Relaxed crystal structures

MgCo3O6 (C2/m), relaxed in r2SCAN:
{"group": "C2/m", "cell": {"a": 4.83, "b": 8.341, "c": 5.07, "beta": 108.63}, "sites": [["Mg", "2a", 0, 0, 0], ["Co", "2d", 0, 0.5, 0.5], ["Co", "4h", 0, 0.1693, 0.5], ["O", "4i", 0.2257, 0, 0.7016], ["O", "8j", 0.2404, 0.3375, 0.706]]}

MgNi2O3 (P-3m1), relaxed in r2SCAN:
{"group": "P-3m1", "cell": {"a": 2.967, "c": 7.171}, "sites": [["Mg", "1a", 0, 0, 0], ["Ni", "2d", "1/3", "2/3", 0.3333], ["O", "1b", 0, 0, 0.5], ["O", "2d", "1/3", "2/3", 0.8345]]}
